Relaxed crystal structures

Ba18Sr35ZnO54 (P1), relaxed in r2SCAN:
{"group": "P1", "cell": {"a": 13.433, "b": 13.484, "c": 13.484, "alpha": 93.95, "beta": 114.93, "gamma": 65.07}, "sites": [["Ba", "1a", 0, 0, 0], ["Ba", "1a", 0.0035, 0.5021, 0.5038], ["Ba", "1a", 0.226, 0.0568, 0.9428], ["Ba", "1a", 0.2253, 0.5581, 0.4483], ["Ba", "1a", 0.4483, 0.1154, 0.895], ["Ba", "1a", 0.4479, 0.6156, 0.3957], ["Ba", "1a", 0.6698, 0.1711, 0.8395], ["Ba", "1a", 0.6706, 0.6708, 0.3401], ["Ba", "1a", 0.8926, 0.2249, 0.7826], ["Ba", "1a", 0.893, 0.7247, 0.2832], ["Ba", "1a", 0.1143, 0.2816, 0.7254], ["Ba", "1a", 0.1145, 0.7835, 0.227], ["Ba", "1a", 0.3361, 0.3358, 0.6699], ["Ba", "1a", 0.3398, 0.8312, 0.1695], ["Ba", "1a", 0.5579, 0.3916, 0.6156], ["Ba", "1a", 0.5584, 0.8921, 0.1162], ["Ba", "1a", 0.7805, 0.4483, 0.5616], ["Ba", "1a", 0.7809, 0.9482, 0.0624], ["Zn", "1a", 0.1882, 0.0948, 0.1696], ["Sr", "1a", 0.1524, 0.202, 0.4576], ["Sr", "1a", 0.1883, 0.6358, 0.711], ["Sr", "1a", 0.1513, 0.7026, 0.9629], ["Sr", "1a", 0.4038, 0.1951, 0.1574], ["Sr", "1a", 0.3685, 0.2562, 0.4038], ["Sr", "1a", 0.4105, 0.6926, 0.6557], ["Sr", "1a", 0.3743, 0.7575, 0.9072], ["Sr", "1a", 0.6326, 0.2478, 0.1025], ["Sr", "1a", 0.594, 0.3151, 0.3536], ["Sr", "1a", 0.6326, 0.7483, 0.6018], ["Sr", "1a", 0.5963, 0.8141, 0.8542], ["Sr", "1a", 0.8607, 0.3001, 0.052], ["Sr", "1a", 0.8155, 0.3726, 0.2996], ["Sr", "1a", 0.8541, 0.8035, 0.5448], ["Sr", "1a", 0.8177, 0.8692, 0.7975], ["Sr", "1a", 0.0826, 0.3556, 0.9962], ["Sr", "1a", 0.0441, 0.4176, 0.2417], ["Sr", "1a", 0.0774, 0.8595, 0.4882], ["Sr", "1a", 0.0398, 0.9248, 0.7396], ["Sr", "1a", 0.2996, 0.414, 0.9345], ["Sr", "1a", 0.2631, 0.485, 0.1875], ["Sr", "1a", 0.3007, 0.9201, 0.4321], ["Sr", "1a", 0.263, 0.9817, 0.6841], ["Sr", "1a", 0.5231, 0.4689, 0.8793], ["Sr", "1a", 0.4855, 0.536, 0.1312], ["Sr", "1a", 0.5151, 0.9736, 0.3792], ["Sr", "1a", 0.4869, 0.0373, 0.635], ["Sr", "1a", 0.7455, 0.5238, 0.825], ["Sr", "1a", 0.7083, 0.5912, 0.0769], ["Sr", "1a", 0.7429, 0.0262, 0.3232], ["Sr", "1a", 0.7058, 0.0925, 0.5754], ["Sr", "1a", 0.9667, 0.5797, 0.7684], ["Sr", "1a", 0.9305, 0.6472, 0.0212], ["Sr", "1a", 0.9675, 0.0863, 0.2664], ["Sr", "1a", 0.9293, 0.1485, 0.519], ["O", "1a", -0.0109, 0.2632, 0.2586], ["O", "1a", 0.1881, 0.3757, 0.4503], ["O", "1a", 0.1556, 0.9812, 0.2195], ["O", "1a", 0.0031, 0.7533, 0.7548], ["O", "1a", 0.1882, 0.8766, 0.9513], ["O", "1a", 0.1516, 0.4644, 0.7255], ["O", "1a", 0.2277, 0.3235, 0.1988], ["O", "1a", 0.4123, 0.4327, 0.3981], ["O", "1a", 0.3517, 0.0306, 0.1705], ["O", "1a", 0.2257, 0.8092, 0.699], ["O", "1a", 0.4109, 0.9307, 0.8969], ["O", "1a", 0.3737, 0.52, 0.6695], ["O", "1a", 0.4484, 0.3651, 0.1443], ["O", "1a", 0.6297, 0.4889, 0.3412], ["O", "1a", 0.5936, 0.0745, 0.1149], ["O", "1a", 0.4482, 0.8641, 0.6448], ["O", "1a", 0.6362, 0.9856, 0.8443], ["O", "1a", 0.5961, 0.5762, 0.615], ["O", "1a", 0.6688, 0.4204, 0.0883], ["O", "1a", 0.8542, 0.5453, 0.2854], ["O", "1a", 0.8194, 0.1303, 0.0594], ["O", "1a", 0.6712, 0.9195, 0.5894], ["O", "1a", 0.8564, 0.0424, 0.7852], ["O", "1a", 0.818, 0.6307, 0.5588], ["O", "1a", 0.8939, 0.4745, 0.0342], ["O", "1a", 0.077, 0.6066, 0.2292], ["O", "1a", 0.0574, 0.1768, 1.0231], ["O", "1a", 0.8917, 0.9756, 0.5322], ["O", "1a", 0.0769, 0.0974, 0.7293], ["O", "1a", 0.04, 0.6869, 0.5028], ["O", "1a", 0.1139, 0.5321, 0.9768], ["O", "1a", 0.2988, 0.6577, 0.1726], ["O", "1a", 0.2628, 0.2411, 0.9484], ["O", "1a", 0.1149, 0.0316, 0.4757], ["O", "1a", 0.2997, 0.1538, 0.6765], ["O", "1a", 0.2609, 0.7445, 0.4446], ["O", "1a", 0.3369, 0.5865, 0.9218], ["O", "1a", 0.5217, 0.71, 0.1176], ["O", "1a", 0.4849, 0.2974, 0.8921], ["O", "1a", 0.348, 0.0835, 0.4382], ["O", "1a", 0.5237, 0.2101, 0.6207], ["O", "1a", 0.4838, 0.7993, 0.3911], ["O", "1a", 0.5592, 0.6417, 0.8664], ["O", "1a", 0.74, 0.767, 0.064], ["O", "1a", 0.7117, 0.3504, 0.8389], ["O", "1a", 0.5574, 0.1425, 0.3657], ["O", "1a", 0.7474, 0.2634, 0.5673], ["O", "1a", 0.7028, 0.8551, 0.334], ["O", "1a", 0.7817, 0.6976, 0.8118], ["O", "1a", 0.9671, 0.8201, 0.0076], ["O", "1a", 0.9302, 0.4059, 0.7832], ["O", "1a", 0.7795, 0.1983, 0.311], ["O", "1a", 0.9652, 0.3213, 0.5091], ["O", "1a", 0.9314, 0.91, 0.2801]]}

Ba18Sr35MgO54 (P1), relaxed in r2SCAN:
{"group": "P1", "cell": {"a": 13.416, "b": 13.478, "c": 13.465, "alpha": 94.08, "beta": 114.86, "gamma": 64.94}, "sites": [["Ba", "1a", 0, 0, 0], ["Ba", "1a", 0.0026, 0.4999, 0.5014], ["Ba", "1a", 0.2234, 0.0581, 0.9496], ["Ba", "1a", 0.2249, 0.5561, 0.4461], ["Ba", "1a", 0.446, 0.1131, 0.8923], ["Ba", "1a", 0.4473, 0.6134, 0.3918], ["Ba", "1a", 0.6681, 0.1685, 0.8362], ["Ba", "1a", 0.6688, 0.6691, 0.3364], ["Ba", "1a", 0.8917, 0.2225, 0.7802], ["Ba", "1a", 0.8922, 0.7218, 0.2807], ["Ba", "1a", 0.1132, 0.2787, 0.723], ["Ba", "1a", 0.1138, 0.7806, 0.2242], ["Ba", "1a", 0.3351, 0.334, 0.668], ["Ba", "1a", 0.3337, 0.8392, 0.1691], ["Ba", "1a", 0.5571, 0.3895, 0.6128], ["Ba", "1a", 0.5569, 0.8897, 0.1129], ["Ba", "1a", 0.7803, 0.4457, 0.5586], ["Ba", "1a", 0.7793, 0.9461, 0.059], ["Mg", "1a", 0.1658, 0.1212, 0.1876], ["Sr", "1a", 0.154, 0.1983, 0.457], ["Sr", "1a", 0.1871, 0.6342, 0.709], ["Sr", "1a", 0.1505, 0.7017, 0.9613], ["Sr", "1a", 0.4018, 0.1918, 0.1554], ["Sr", "1a", 0.3681, 0.2546, 0.402], ["Sr", "1a", 0.4095, 0.6904, 0.6535], ["Sr", "1a", 0.3721, 0.7572, 0.9059], ["Sr", "1a", 0.6305, 0.2457, 0.0991], ["Sr", "1a", 0.5934, 0.3126, 0.3504], ["Sr", "1a", 0.6314, 0.7465, 0.5987], ["Sr", "1a", 0.5945, 0.8124, 0.8512], ["Sr", "1a", 0.8576, 0.2986, 0.0448], ["Sr", "1a", 0.8148, 0.3693, 0.2956], ["Sr", "1a", 0.8525, 0.8018, 0.5422], ["Sr", "1a", 0.8168, 0.8677, 0.7952], ["Sr", "1a", 0.0789, 0.3547, 0.9915], ["Sr", "1a", 0.0447, 0.4168, 0.2383], ["Sr", "1a", 0.0764, 0.8568, 0.4866], ["Sr", "1a", 0.0391, 0.9236, 0.7386], ["Sr", "1a", 0.2982, 0.4122, 0.9321], ["Sr", "1a", 0.2621, 0.482, 0.1843], ["Sr", "1a", 0.2984, 0.9165, 0.4305], ["Sr", "1a", 0.2614, 0.9798, 0.6842], ["Sr", "1a", 0.5213, 0.4674, 0.8765], ["Sr", "1a", 0.4833, 0.5362, 0.1285], ["Sr", "1a", 0.5118, 0.9727, 0.3746], ["Sr", "1a", 0.4851, 0.0348, 0.6312], ["Sr", "1a", 0.7436, 0.5226, 0.8212], ["Sr", "1a", 0.7069, 0.5892, 0.0737], ["Sr", "1a", 0.7415, 0.0235, 0.3203], ["Sr", "1a", 0.7047, 0.0903, 0.5725], ["Sr", "1a", 0.9656, 0.5782, 0.7656], ["Sr", "1a", 0.9289, 0.6456, 0.018], ["Sr", "1a", 0.9671, 0.0797, 0.2641], ["Sr", "1a", 0.9285, 0.1457, 0.5165], ["O", "1a", 0.0243, 0.2362, 0.2458], ["O", "1a", 0.1872, 0.3737, 0.4478], ["O", "1a", 0.1504, 0.9782, 0.2184], ["O", "1a", 0.0018, 0.7514, 0.7522], ["O", "1a", 0.1862, 0.8742, 0.9482], ["O", "1a", 0.1502, 0.4623, 0.7227], ["O", "1a", 0.2252, 0.3188, 0.1958], ["O", "1a", 0.4113, 0.4303, 0.3945], ["O", "1a", 0.3415, 0.0363, 0.1722], ["O", "1a", 0.2244, 0.807, 0.6966], ["O", "1a", 0.4094, 0.9294, 0.8954], ["O", "1a", 0.3728, 0.5179, 0.6673], ["O", "1a", 0.4467, 0.3638, 0.1416], ["O", "1a", 0.6342, 0.4833, 0.3375], ["O", "1a", 0.592, 0.0724, 0.1123], ["O", "1a", 0.4468, 0.862, 0.6424], ["O", "1a", 0.6338, 0.9838, 0.8407], ["O", "1a", 0.5954, 0.5736, 0.6114], ["O", "1a", 0.6708, 0.417, 0.0874], ["O", "1a", 0.8554, 0.5373, 0.2819], ["O", "1a", 0.8165, 0.1288, 0.0565], ["O", "1a", 0.6694, 0.9177, 0.5866], ["O", "1a", 0.8541, 0.0408, 0.7822], ["O", "1a", 0.8167, 0.6287, 0.5557], ["O", "1a", 0.8915, 0.4735, 0.0305], ["O", "1a", 0.0759, 0.6018, 0.2265], ["O", "1a", 0.0502, 0.1779, 1.0182], ["O", "1a", 0.8905, 0.9735, 0.5293], ["O", "1a", 0.0756, 0.0965, 0.7276], ["O", "1a", 0.0389, 0.6844, 0.5], ["O", "1a", 0.1124, 0.5303, 0.9743], ["O", "1a", 0.2984, 0.6557, 0.1712], ["O", "1a", 0.2603, 0.2397, 0.9446], ["O", "1a", 0.1135, 0.0287, 0.4741], ["O", "1a", 0.2988, 0.1515, 0.6729], ["O", "1a", 0.2612, 0.741, 0.4427], ["O", "1a", 0.336, 0.5845, 0.9195], ["O", "1a", 0.5205, 0.7088, 0.116], ["O", "1a", 0.4834, 0.2959, 0.8895], ["O", "1a", 0.3435, 0.0819, 0.4315], ["O", "1a", 0.5215, 0.2079, 0.6167], ["O", "1a", 0.483, 0.7964, 0.3884], ["O", "1a", 0.5579, 0.6398, 0.8638], ["O", "1a", 0.7385, 0.765, 0.0619], ["O", "1a", 0.7091, 0.3492, 0.8353], ["O", "1a", 0.5568, 0.1405, 0.363], ["O", "1a", 0.7455, 0.2618, 0.563], ["O", "1a", 0.7021, 0.8526, 0.3309], ["O", "1a", 0.78, 0.6958, 0.8089], ["O", "1a", 0.9653, 0.818, 0.0052], ["O", "1a", 0.9287, 0.4046, 0.7793], ["O", "1a", 0.7807, 0.1965, 0.3075], ["O", "1a", 0.9648, 0.3175, 0.5011], ["O", "1a", 0.9298, 0.9063, 0.2777]]}

Ba18Sr35CaO54 (P1), relaxed in r2SCAN:
{"group": "P1", "cell": {"a": 13.436, "b": 13.476, "c": 13.476, "alpha": 94.05, "beta": 114.95, "gamma": 65.05}, "sites": [["Ba", "1a", 0, 0, 0], ["Ba", "1a", -0.0011, 0.4987, 0.4983], ["Ba", "1a", 0.2208, 0.0551, 0.9448], ["Ba", "1a", 0.2212, 0.5544, 0.4427], ["Ba", "1a", 0.4431, 0.1101, 0.8873], ["Ba", "1a", 0.4435, 0.6101, 0.3874], ["Ba", "1a", 0.6656, 0.1655, 0.8319], ["Ba", "1a", 0.6655, 0.6656, 0.3318], ["Ba", "1a", 0.8884, 0.2205, 0.7768], ["Ba", "1a", 0.888, 0.7206, 0.2761], ["Ba", "1a", 0.1102, 0.2763, 0.7203], ["Ba", "1a", 0.1101, 0.7771, 0.2203], ["Ba", "1a", 0.3322, 0.3321, 0.6649], ["Ba", "1a", 0.3312, 0.8345, 0.1656], ["Ba", "1a", 0.5542, 0.3874, 0.6093], ["Ba", "1a", 0.5536, 0.8879, 0.1094], ["Ba", "1a", 0.7768, 0.4432, 0.5542], ["Ba", "1a", 0.7765, 0.9435, 0.0539], ["Ca", "1a", 0.184, 0.1319, 0.2056], ["Sr", "1a", 0.1473, 0.1987, 0.456], ["Sr", "1a", 0.184, 0.632, 0.7057], ["Sr", "1a", 0.147, 0.6992, 0.958], ["Sr", "1a", 0.4046, 0.1873, 0.1506], ["Sr", "1a", 0.3678, 0.2538, 0.4009], ["Sr", "1a", 0.4061, 0.6879, 0.6498], ["Sr", "1a", 0.369, 0.7547, 0.9024], ["Sr", "1a", 0.6283, 0.2431, 0.0947], ["Sr", "1a", 0.5913, 0.3099, 0.3466], ["Sr", "1a", 0.6284, 0.7433, 0.5945], ["Sr", "1a", 0.5913, 0.8102, 0.8467], ["Sr", "1a", 0.8531, 0.2975, 0.0404], ["Sr", "1a", 0.8136, 0.3656, 0.2911], ["Sr", "1a", 0.8503, 0.7989, 0.5388], ["Sr", "1a", 0.8139, 0.8658, 0.7915], ["Sr", "1a", 0.0738, 0.3526, 0.9851], ["Sr", "1a", 0.0371, 0.4191, 0.2356], ["Sr", "1a", 0.0729, 0.8544, 0.4832], ["Sr", "1a", 0.036, 0.9212, 0.7358], ["Sr", "1a", 0.2951, 0.4097, 0.928], ["Sr", "1a", 0.2582, 0.4769, 0.1801], ["Sr", "1a", 0.2943, 0.9116, 0.4264], ["Sr", "1a", 0.258, 0.977, 0.6801], ["Sr", "1a", 0.5178, 0.4651, 0.8726], ["Sr", "1a", 0.4801, 0.5327, 0.1246], ["Sr", "1a", 0.515, 0.9667, 0.3712], ["Sr", "1a", 0.4803, 0.0323, 0.6245], ["Sr", "1a", 0.7398, 0.5205, 0.8169], ["Sr", "1a", 0.7027, 0.5876, 0.0691], ["Sr", "1a", 0.7397, 0.0209, 0.3165], ["Sr", "1a", 0.7024, 0.0878, 0.5688], ["Sr", "1a", 0.962, 0.5761, 0.7616], ["Sr", "1a", 0.9249, 0.6432, 0.0135], ["Sr", "1a", 0.9634, 0.077, 0.2609], ["Sr", "1a", 0.925, 0.1434, 0.5132], ["O", "1a", 0.0042, 0.2459, 0.2474], ["O", "1a", 0.184, 0.3718, 0.445], ["O", "1a", 0.1482, 0.9659, 0.2181], ["O", "1a", -0.0013, 0.7489, 0.7485], ["O", "1a", 0.1839, 0.8711, 0.9449], ["O", "1a", 0.147, 0.4598, 0.7187], ["O", "1a", 0.2199, 0.2999, 0.1935], ["O", "1a", 0.4059, 0.4267, 0.3887], ["O", "1a", 0.3626, 0.0194, 0.1645], ["O", "1a", 0.2211, 0.8045, 0.6927], ["O", "1a", 0.4063, 0.927, 0.8899], ["O", "1a", 0.3694, 0.5154, 0.663], ["O", "1a", 0.4427, 0.3601, 0.1376], ["O", "1a", 0.6292, 0.4818, 0.3337], ["O", "1a", 0.5907, 0.0705, 0.1075], ["O", "1a", 0.443, 0.8606, 0.6369], ["O", "1a", 0.6279, 0.9825, 0.833], ["O", "1a", 0.5914, 0.5708, 0.6074], ["O", "1a", 0.666, 0.4153, 0.0823], ["O", "1a", 0.851, 0.5372, 0.2781], ["O", "1a", 0.8135, 0.1265, 0.052], ["O", "1a", 0.6648, 0.9159, 0.5815], ["O", "1a", 0.8509, 0.0383, 0.7785], ["O", "1a", 0.8136, 0.6265, 0.5521], ["O", "1a", 0.8877, 0.4712, 0.0263], ["O", "1a", 0.0736, 0.5942, 0.2225], ["O", "1a", 0.041, 0.1802, 1.0037], ["O", "1a", 0.8876, 0.9711, 0.526], ["O", "1a", 0.0727, 0.0939, 0.723], ["O", "1a", 0.0356, 0.6822, 0.4962], ["O", "1a", 0.1101, 0.5263, 0.9714], ["O", "1a", 0.2948, 0.6489, 0.1674], ["O", "1a", 0.258, 0.2374, 0.9407], ["O", "1a", 0.1099, 0.0267, 0.4706], ["O", "1a", 0.2955, 0.1488, 0.6665], ["O", "1a", 0.2577, 0.7381, 0.4397], ["O", "1a", 0.3323, 0.5821, 0.9153], ["O", "1a", 0.5172, 0.7051, 0.1119], ["O", "1a", 0.4804, 0.2932, 0.8854], ["O", "1a", 0.3279, 0.084, 0.4091], ["O", "1a", 0.5169, 0.2041, 0.6112], ["O", "1a", 0.4803, 0.7931, 0.385], ["O", "1a", 0.5544, 0.6378, 0.8594], ["O", "1a", 0.7384, 0.761, 0.0565], ["O", "1a", 0.7036, 0.3479, 0.8299], ["O", "1a", 0.5546, 0.1377, 0.3594], ["O", "1a", 0.7404, 0.26, 0.5574], ["O", "1a", 0.7017, 0.849, 0.3287], ["O", "1a", 0.7768, 0.6933, 0.8042], ["O", "1a", 0.9619, 0.8159, 0.001], ["O", "1a", 0.9252, 0.4031, 0.7746], ["O", "1a", 0.7769, 0.1935, 0.3038], ["O", "1a", 0.9616, 0.3157, 0.4996], ["O", "1a", 0.9255, 0.904, 0.2735]]}
